Relaxed surfaces of Mn3Co3Ge2Si (P-62m)

Miller indices refer to the conventional cell with roughly a = 6.2 Å, c = 3.4 Å. A slab's termination, or an adsorbate's site, needn't be the most stable one. Unless it was free, the lattice is the bulk crystal's, which may come from another functional.

A (10-11) slab (24 Co, 16 Ge, 24 Mn and 8 Si atoms, net moment 113.3 μB), relaxed in r2SCAN:
72
Lattice="6.4335 0 0 0 12.8511 0 0 0 25.3819" pbc="T T F"
Co 1.557 0.042 7.435
Mn 1.259 2.73 7.688
Mn 4.481 9.166 7.748
Ge 3.234 11.246 7.741
Ge 6.414 4.851 8.019
Co 5.57 11.72 8.143
Co 2.293 5.231 8.211
Si 6.245 0.928 8.487
Si 3.213 7.219 8.465
Ge 0.243 9.691 8.55
Mn 3.781 0.751 8.588
Mn 0.669 7.236 8.59
Ge 3.403 3.235 8.71
Co 5.651 2.912 9.339
Co 2.464 9.265 9.251
Mn 4.493 5.373 9.594
Mn 1.274 11.785 9.598
Co 1.624 1.61 9.952
Co 4.845 8.047 9.963
Mn 4.504 10.7 10.162
Mn 1.327 4.236 10.269
Co 2.398 6.792 10.638
Co 5.609 0.389 10.655
Ge 6.429 6.392 10.857
Ge 3.211 12.807 10.863
Mn 0.665 8.852 11.183
Mn 3.873 2.406 11.267
Si 6.429 2.389 11.347
Si 3.204 8.827 11.304
Ge 0.001 11.217 11.735
Ge 3.247 4.797 11.796
Co 5.618 4.417 12.008
Co 2.385 10.84 11.988
Mn 1.264 0.493 12.4
Mn 4.483 6.933 12.394
Co 1.635 3.188 12.719
Co 4.852 9.616 12.663
Mn 1.266 5.87 12.988
Mn 4.481 12.311 12.982
Co 5.602 1.964 13.394
Co 2.401 8.386 13.374
Ge 3.218 1.586 13.647
Ge 0.03 8.007 13.586
Si 3.213 10.415 14.035
Si 6.421 3.977 14.078
Mn 0.656 10.398 14.115
Mn 3.881 3.952 14.199
Ge 3.212 6.412 14.525
Ge 6.428 12.848 14.519
Co 5.614 6.012 14.744
Co 2.393 12.415 14.727
Mn 4.543 8.568 15.112
Mn 1.287 2.104 15.22
Co 1.628 4.757 15.419
Co 4.841 11.193 15.43
Mn 4.491 1.019 15.784
Mn 1.277 7.431 15.788
Co 2.434 9.892 16.043
Co 5.681 3.539 16.13
Ge 0.187 9.569 16.671
Ge 3.46 3.113 16.832
Mn 3.886 5.568 16.792
Mn 0.564 12.053 16.794
Si 6.43 5.585 16.917
Si 3.028 11.876 16.895
Co 2.353 1.084 17.239
Co 5.51 7.572 17.17
Ge 3.197 7.953 17.363
Ge 0.017 1.557 17.641
Mn 1.265 3.637 17.634
Mn 4.475 10.074 17.694
Co 4.774 12.761 17.947
